Relaxed structures from a DFT study of interstitial Co at the 30° Shockley partial in Si (Fd-3m)

They can include metastable forms and reference structures, such as a clean host or a free molecule. Learned potentials proposed many of the starting structures, and made any amorphous part.

The defect in the perfect supercell (CoSi576, net moment 1 μB), relaxed in r2SCAN:
577
Lattice="20.0042 -18.8602 0 20.0042 18.8602 0 0 0 15.3993" pbc="T T T"
Si 20.003 -16.505 0.001
Si 22.226 -15.718 0
Si 15.559 -13.358 0
Si 22.227 -13.36 0
Si 17.782 -12.573 0
Si 24.449 -12.574 0
Si 11.113 -10.215 0
Si 17.782 -10.215 0
Si 24.449 -10.216 0
Si 13.336 -9.43 0
Si 20.005 -9.43 0
Si 26.672 -9.431 0.001
Si 13.336 -7.072 0
Si 20.004 -7.072 0
Si 26.669 -7.073 0.002
Si 8.891 -6.286 0
Si 15.559 -6.286 0
Si 22.227 -6.286 0
Si 28.89 -6.284 0.005
Si 8.891 -3.929 0
Si 15.559 -3.929 0
Si 22.228 -3.929 0
Si 4.446 -3.143 0.001
Si 11.114 -3.143 0
Si 17.782 -3.143 0
Si 24.45 -3.143 0
Si 4.446 -0.786 0.001
Si 11.114 -0.785 0
Si 17.782 -0.786 0
Si 24.45 -0.786 0
Si 31.118 -0.787 -0.001
Si 37.783 -0.793 0.001
Si 6.668 0.001 0
Si 13.336 0.001 0
Si 20.005 0 0
Si 26.673 0 0
Si 33.337 0.005 0.006
Si 6.668 2.358 0
Si 13.336 2.358 0
Si 20.004 2.358 0
Si 26.672 2.358 0
Si 33.34 2.362 0
Si 8.891 3.144 0
Si 15.559 3.144 0
Si 22.227 3.144 0
Si 28.895 3.143 0
Si 35.564 3.145 0
Si 8.892 5.502 0
Si 15.56 5.501 -0.001
Si 22.227 5.501 0
Si 28.895 5.501 0
Si 11.115 6.289 -0.001
Si 24.45 6.287 0
Si 31.118 6.288 0
Si 11.117 8.647 -0.001
Si 24.45 8.645 0
Si 20.003 9.431 -0.001
Si 26.672 9.431 0
Si 13.336 11.788 0.001
Si 20.003 11.788 -0.001
Si 26.672 11.788 0.001
Si 15.576 12.56 0.033
Si 22.226 12.573 0
Si 22.228 14.931 0.002
Si 20.001 18.857 0.001
Si 18.893 -15.717 1.925
Si 18.893 -13.359 1.925
Si 25.562 -13.359 1.925
Si 14.448 -12.573 1.925
Si 21.116 -12.573 1.925
Si 14.448 -10.215 1.925
Si 21.116 -10.216 1.925
Si 27.786 -10.215 1.924
Si 10.002 -9.43 1.925
Si 16.67 -9.43 1.925
Si 23.338 -9.43 1.925
Si 10.002 -7.072 1.925
Si 16.67 -7.072 1.925
Si 23.337 -7.072 1.926
Si 30.01 -7.071 1.924
Si 12.225 -6.286 1.925
Si 18.893 -6.287 1.925
Si 25.559 -6.286 1.926
Si 32.231 -6.273 1.922
Si 5.557 -3.929 1.926
Si 12.225 -3.929 1.925
Si 18.893 -3.929 1.925
Si 25.563 -3.929 1.924
Si 32.228 -3.921 1.928
Si 7.78 -3.143 1.926
Si 14.448 -3.143 1.925
Si 21.116 -3.143 1.925
Si 27.787 -3.142 1.922
Si 34.449 -3.146 1.915
Si 1.111 -0.786 1.926
Si 7.78 -0.785 1.925
Si 14.448 -0.785 1.925
Si 21.116 -0.786 1.925
Si 27.784 -0.785 1.925
Si 34.452 -0.787 1.925
Si 3.334 0 1.925
Si 10.002 0.001 1.925
Si 16.671 0 1.925
Si 23.339 0 1.925
Si 30.007 0 1.924
Si 36.674 -0.001 1.925
Si 3.334 2.358 1.925
Si 10.002 2.358 1.925
Si 16.67 2.358 1.925
Si 23.338 2.358 1.925
Si 30.006 2.358 1.925
Si 36.675 2.357 1.925
Si 5.557 3.144 1.925
Si 12.225 3.144 1.925
Si 18.893 3.145 1.924
Si 25.561 3.144 1.925
Si 32.229 3.145 1.926
Si 12.225 5.502 1.924
Si 18.892 5.503 1.923
Si 25.561 5.501 1.925
Si 32.229 5.502 1.925
Si 7.78 6.288 1.925
Si 14.447 6.289 1.923
Si 21.115 6.287 1.925
Si 27.784 6.287 1.925
Si 14.446 8.647 1.92
Si 21.115 8.645 1.924
Si 27.784 8.645 1.925
Si 10.005 9.432 1.924
Si 16.672 9.423 1.925
Si 23.338 9.431 1.925
Si 16.682 11.779 1.946
Si 23.338 11.788 1.925
Si 18.9 12.576 1.926
Si 25.561 12.574 1.926
Si 18.891 14.932 1.925
Si 21.114 15.717 1.926
Si 15.559 -13.359 3.85
Si 22.227 -13.359 3.85
Si 24.45 -12.573 3.85
Si 17.782 -10.216 3.85
Si 24.451 -10.216 3.85
Si 26.673 -9.429 3.849
Si 26.674 -7.072 3.849
Si 8.891 -6.286 3.85
Si 28.897 -6.286 3.849
Si 15.559 -3.929 3.85
Si 22.228 -3.929 3.849
Si 28.895 -3.928 3.849
Si 35.561 -3.927 3.844
Si 17.782 -3.143 3.85
Si 24.451 -3.143 3.849
Si 11.114 -0.785 3.85
Si 17.782 -0.786 3.85
Si 24.45 -0.786 3.85
Si 13.336 0.001 3.85
Si 20.005 0 3.849
Si 26.672 0 3.85
Si 33.341 0 3.85
Si 6.668 2.358 3.85
Si 13.336 2.358 3.85
Si 20.004 2.358 3.849
Si 26.672 2.358 3.85
Si 33.34 2.358 3.85
Si 8.891 3.144 3.85
Si 15.559 3.145 3.849
Si 22.227 3.144 3.85
Si 28.895 3.144 3.85
Si 35.563 3.143 3.85
Si 8.891 5.501 3.85
Si 15.559 5.502 3.849
Si 22.227 5.501 3.85
Si 28.895 5.501 3.85
Si 11.114 6.288 3.849
Si 24.45 6.287 3.85
Si 11.114 8.645 3.849
Si 24.45 8.645 3.85
Si 13.336 9.432 3.847
Si 26.672 9.43 3.85
Si 13.335 11.789 3.847
Si 26.673 11.788 3.85
Si 17.78 15.717 3.85
Si 20.004 -16.503 3.85
Si 22.227 -15.717 3.85
Si 17.781 -12.573 3.85
Si 11.113 -10.215 3.85
Si 13.336 -9.43 3.85
Si 20.004 -9.43 3.85
Si 13.336 -7.072 3.85
Si 20.004 -7.073 3.85
Si 15.559 -6.286 3.85
Si 22.226 -6.287 3.85
Si 8.891 -3.929 3.85
Si 4.445 -3.143 3.851
Si 11.114 -3.143 3.85
Si 31.116 -3.14 3.852
Si 4.445 -0.786 3.85
Si 31.117 -0.784 3.851
Si 37.785 -0.786 3.85
Si 0 0 3.85
Si 6.668 0 3.85
Si 17.782 6.285 3.85
Si 31.117 6.287 3.85
Si 17.783 8.641 3.852
Si 20.004 9.429 3.85
Si 20.006 11.787 3.852
Si 15.556 12.576 3.854
Si 22.228 12.574 3.851
Si 22.226 14.931 3.851
Si 18.893 -15.717 5.775
Si 18.893 -13.359 5.775
Si 25.561 -13.359 5.775
Si 14.447 -12.574 5.775
Si 21.116 -12.573 5.775
Si 14.448 -10.216 5.775
Si 21.116 -10.216 5.775
Si 27.784 -10.216 5.775
Si 10.002 -9.429 5.775
Si 16.67 -9.43 5.775
Si 23.339 -9.43 5.775
Si 10.002 -7.072 5.775
Si 16.67 -7.072 5.775
Si 23.339 -7.073 5.775
Si 30.006 -7.072 5.775
Si 12.225 -6.286 5.775
Si 18.893 -6.287 5.775
Si 25.561 -6.287 5.774
Si 32.229 -6.286 5.775
Si 5.556 -3.929 5.775
Si 12.225 -3.929 5.775
Si 18.893 -3.929 5.774
Si 25.56 -3.929 5.774
Si 32.229 -3.929 5.774
Si 7.779 -3.143 5.775
Si 14.448 -3.143 5.775
Si 21.116 -3.143 5.774
Si 27.782 -3.143 5.774
Si 34.452 -3.143 5.773
Si 1.111 -0.786 5.775
Si 7.78 -0.785 5.775
Si 14.448 -0.786 5.775
Si 21.116 -0.786 5.774
Si 27.784 -0.785 5.775
Si 34.451 -0.785 5.775
Si 3.334 0 5.775
Si 10.002 0.001 5.775
Si 16.67 0 5.774
Si 23.338 0 5.775
Si 30.006 0.002 5.775
Si 36.674 0 5.775
Si 3.334 2.358 5.775
Si 10.002 2.358 5.775
Si 16.67 2.358 5.774
Si 23.338 2.358 5.775
Si 30.006 2.359 5.775
Si 36.674 2.357 5.775
Si 5.557 3.144 5.775
Si 12.225 3.144 5.774
Si 18.893 3.143 5.775
Si 25.561 3.144 5.775
Si 32.229 3.143 5.775
Si 12.225 5.502 5.774
Si 18.894 5.5 5.775
Si 25.561 5.501 5.775
Si 32.229 5.501 5.775
Si 7.78 6.287 5.775
Si 14.448 6.288 5.774
Si 21.116 6.286 5.775
Si 27.784 6.287 5.775
Si 14.447 8.646 5.773
Si 21.116 8.644 5.775
Si 27.784 8.645 5.775
Si 10.003 9.431 5.774
Si 16.67 9.43 5.774
Si 23.339 9.43 5.775
Si 16.671 11.787 5.775
Si 23.34 11.788 5.775
Si 18.893 12.574 5.775
Si 25.562 12.574 5.775
Si 18.891 14.932 5.776
Si 21.114 15.717 5.776
Si 20.004 -16.503 7.7
Si 22.227 -15.717 7.7
Si 15.559 -13.36 7.7
Si 22.227 -13.359 7.7
Si 17.782 -12.574 7.7
Si 24.45 -12.573 7.7
Si 11.113 -10.215 7.7
Si 17.782 -10.216 7.7
Si 24.45 -10.216 7.7
Si 13.336 -9.43 7.7
Si 20.004 -9.43 7.7
Si 26.673 -9.43 7.7
Si 13.336 -7.072 7.7
Si 20.004 -7.073 7.7
Si 26.673 -7.072 7.7
Si 8.89 -6.286 7.7
Si 15.559 -6.286 7.7
Si 22.227 -6.287 7.699
Si 28.895 -6.287 7.7
Si 8.891 -3.929 7.7
Si 15.559 -3.929 7.7
Si 22.227 -3.929 7.7
Si 28.893 -3.929 7.699
Si 35.561 -3.928 7.702
Si 4.444 -3.143 7.7
Si 11.114 -3.143 7.7
Si 17.782 -3.143 7.699
Si 24.449 -3.143 7.7
Si 31.115 -3.142 7.696
Si 4.445 -0.786 7.7
Si 11.114 -0.785 7.7
Si 17.782 -0.786 7.699
Si 24.45 -0.786 7.7
Si 31.117 -0.785 7.7
Si 37.785 -0.786 7.7
Si 0 0 7.7
Si 6.668 0 7.7
Si 13.336 0 7.7
Si 20.005 0 7.7
Si 26.672 0 7.7
Si 33.34 -0.002 7.701
Si 6.668 2.358 7.7
Si 13.336 2.358 7.699
Si 20.005 2.357 7.7
Si 26.672 2.358 7.7
Si 33.34 2.357 7.7
Si 8.891 3.144 7.7
Si 15.559 3.144 7.699
Si 22.227 3.143 7.7
Si 28.895 3.143 7.701
Si 35.563 3.143 7.7
Si 8.891 5.501 7.7
Si 15.559 5.502 7.699
Si 22.227 5.501 7.7
Si 28.895 5.501 7.7
Si 11.114 6.287 7.699
Si 17.782 6.286 7.699
Si 24.45 6.287 7.7
Si 31.117 6.288 7.699
Si 11.114 8.645 7.699
Si 17.783 8.644 7.698
Si 24.45 8.645 7.7
Si 13.336 9.432 7.699
Si 20.005 9.431 7.699
Si 26.672 9.431 7.7
Si 13.334 11.789 7.704
Si 20.007 11.788 7.698
Si 26.672 11.788 7.701
Si 15.556 12.575 7.696
Si 22.229 12.574 7.699
Si 22.225 14.931 7.701
Si 17.78 15.717 7.702
Si 18.892 -15.718 9.625
Si 18.893 -13.36 9.625
Si 25.561 -13.359 9.625
Si 14.447 -12.573 9.624
Si 21.115 -12.574 9.625
Si 14.448 -10.215 9.624
Si 21.116 -10.216 9.625
Si 27.785 -10.216 9.625
Si 10.002 -9.429 9.625
Si 16.67 -9.43 9.625
Si 23.338 -9.43 9.624
Si 10.002 -7.072 9.625
Si 16.67 -7.072 9.625
Si 23.338 -7.073 9.624
Si 30.008 -7.073 9.625
Si 12.225 -6.286 9.625
Si 18.893 -6.287 9.625
Si 25.561 -6.287 9.624
Si 32.23 -6.283 9.633
Si 5.556 -3.929 9.625
Si 12.225 -3.929 9.625
Si 18.893 -3.929 9.625
Si 25.561 -3.929 9.624
Si 32.221 -3.93 9.621
Si 7.779 -3.143 9.625
Si 14.448 -3.143 9.625
Si 21.116 -3.143 9.625
Si 27.784 -3.143 9.625
Si 34.44 -3.15 9.627
Si 1.111 -0.786 9.625
Si 7.779 -0.785 9.625
Si 14.448 -0.786 9.624
Si 21.116 -0.786 9.624
Si 27.784 -0.786 9.624
Si 34.452 -0.79 9.626
Si 3.334 0 9.625
Si 10.002 0 9.625
Si 16.671 0 9.624
Si 23.339 0 9.625
Si 30.007 -0.002 9.627
Si 36.674 -0.002 9.626
Si 3.334 2.357 9.625
Si 10.002 2.358 9.625
Si 16.671 2.357 9.623
Si 23.338 2.358 9.625
Si 30.007 2.356 9.625
Si 36.674 2.356 9.625
Si 5.557 3.144 9.625
Si 12.225 3.144 9.624
Si 18.893 3.143 9.624
Si 25.561 3.144 9.625
Si 32.228 3.146 9.623
Si 12.225 5.501 9.624
Si 18.893 5.501 9.624
Si 25.561 5.501 9.625
Si 32.228 5.503 9.624
Si 7.78 6.287 9.624
Si 14.448 6.288 9.623
Si 21.115 6.287 9.625
Si 27.784 6.287 9.625
Si 14.447 8.645 9.624
Si 21.115 8.645 9.625
Si 27.784 8.645 9.625
Si 10.003 9.431 9.625
Si 16.671 9.424 9.624
Si 23.338 9.431 9.625
Si 16.682 11.781 9.606
Si 23.336 11.788 9.627
Si 18.9 12.575 9.624
Si 25.559 12.574 9.626
Si 18.889 14.932 9.629
Si 21.113 15.717 9.627
Si 20.004 -16.504 11.55
Si 22.226 -15.718 11.55
Si 15.559 -13.358 11.549
Si 22.227 -13.36 11.549
Si 17.782 -12.573 11.55
Si 24.449 -12.574 11.549
Si 11.113 -10.215 11.549
Si 17.782 -10.215 11.549
Si 24.449 -10.216 11.549
Si 13.336 -9.43 11.55
Si 20.005 -9.43 11.55
Si 26.672 -9.431 11.549
Si 13.336 -7.072 11.55
Si 20.004 -7.072 11.549
Si 26.67 -7.073 11.55
Si 8.89 -6.286 11.55
Si 15.559 -6.286 11.55
Si 22.227 -6.287 11.55
Si 28.892 -6.284 11.544
Si 8.891 -3.929 11.55
Si 15.559 -3.929 11.549
Si 22.228 -3.929 11.55
Si 35.562 -3.927 11.549
Si 4.445 -3.143 11.55
Si 11.114 -3.143 11.55
Si 17.782 -3.143 11.549
Si 24.451 -3.143 11.55
Si 11.114 -0.785 11.549
Si 17.782 -0.786 11.549
Si 24.45 -0.786 11.549
Si 6.668 0.001 11.55
Si 13.336 0 11.549
Si 20.005 0 11.549
Si 26.673 0 11.55
Si 33.336 0.005 11.544
Si 6.668 2.358 11.55
Si 13.336 2.358 11.549
Si 20.004 2.358 11.549
Si 26.672 2.358 11.549
Si 33.34 2.362 11.547
Si 8.891 3.145 11.549
Si 15.559 3.143 11.548
Si 22.227 3.144 11.549
Si 28.895 3.143 11.55
Si 35.563 3.145 11.549
Si 8.892 5.503 11.549
Si 15.56 5.5 11.547
Si 22.227 5.501 11.549
Si 28.895 5.501 11.549
Si 11.115 6.29 11.549
Si 17.782 6.287 11.549
Si 24.45 6.287 11.55
Si 31.117 6.288 11.549
Si 11.119 8.649 11.549
Si 24.45 8.645 11.55
Si 26.672 9.431 11.55
Si 15.574 12.563 11.52
Si 28.897 -3.928 11.55
Si 31.124 -3.152 11.551
Si 4.445 -0.786 11.55
Si 31.119 -0.792 11.552
Si 37.784 -0.79 11.55
Si -0.001 -0.002 11.55
Si 17.782 8.645 11.55
Si 13.343 9.437 11.552
Si 20.003 9.431 11.55
Si 13.341 11.795 11.558
Si 19.998 11.789 11.555
Si 26.672 11.788 11.55
Si 22.223 12.573 11.552
Si 22.227 14.931 11.55
Si 17.782 15.71 11.562
Si 18.895 -15.715 13.475
Si 18.894 -13.358 13.475
Si 25.56 -13.36 13.475
Si 14.448 -12.573 13.474
Si 21.116 -12.573 13.475
Si 14.448 -10.215 13.474
Si 21.116 -10.215 13.475
Si 27.781 -10.218 13.475
Si 10.002 -9.429 13.475
Si 16.67 -9.43 13.475
Si 23.339 -9.43 13.475
Si 10.002 -7.072 13.475
Si 16.67 -7.072 13.475
Si 23.338 -7.072 13.475
Si 29.984 -7.08 13.476
Si 12.225 -6.286 13.475
Si 18.893 -6.286 13.475
Si 25.561 -6.286 13.475
Si 32.196 -6.3 13.474
Si 5.556 -3.929 13.475
Si 12.225 -3.929 13.475
Si 18.893 -3.929 13.474
Si 25.563 -3.929 13.475
Si 32.242 -3.936 13.473
Si 7.779 -3.143 13.475
Si 14.448 -3.143 13.474
Si 21.116 -3.143 13.474
Si 27.785 -3.143 13.474
Si 34.452 -3.1 13.473
Si 1.111 -0.786 13.476
Si 7.78 -0.785 13.475
Si 14.448 -0.785 13.474
Si 21.116 -0.786 13.474
Si 27.784 -0.786 13.474
Si 34.452 -0.756 13.474
Si 3.334 0 13.475
Si 10.002 0 13.474
Si 16.671 0 13.474
Si 23.339 0 13.474
Si 30.007 -0.001 13.474
Si 36.681 0.005 13.476
Si 3.334 2.357 13.475
Si 10.002 2.358 13.474
Si 16.67 2.358 13.474
Si 23.338 2.358 13.474
Si 30.007 2.357 13.474
Si 36.676 2.362 13.474
Si 5.556 3.143 13.475
Si 12.225 3.144 13.474
Si 18.893 3.144 13.474
Si 25.561 3.144 13.474
Si 32.228 3.145 13.474
Si 12.225 5.501 13.473
Si 18.893 5.501 13.474
Si 25.561 5.501 13.474
Si 32.229 5.502 13.474
Si 7.779 6.285 13.474
Si 14.448 6.283 13.473
Si 21.115 6.287 13.474
Si 27.784 6.287 13.475
Si 14.45 8.639 13.468
Si 21.115 8.645 13.474
Si 27.784 8.645 13.475
Si 10.001 9.424 13.473
Si 16.663 9.437 13.47
Si 23.338 9.43 13.475
Si 16.657 11.795 13.475
Si 23.338 11.788 13.475
Si 18.882 12.578 13.479
Si 25.561 12.574 13.475
Co 14.45 13.372 13.484
Si 18.898 14.93 13.481
Si 21.119 15.717 13.476
Si 28.902 -3.927 15.397
Si 35.556 -3.938 15.388
Si 31.129 -3.146 15.396
Si 17.781 6.29 15.397
Si 17.779 8.649 15.394
Si 13.343 9.431 15.387
Si 17.775 15.708 15.396
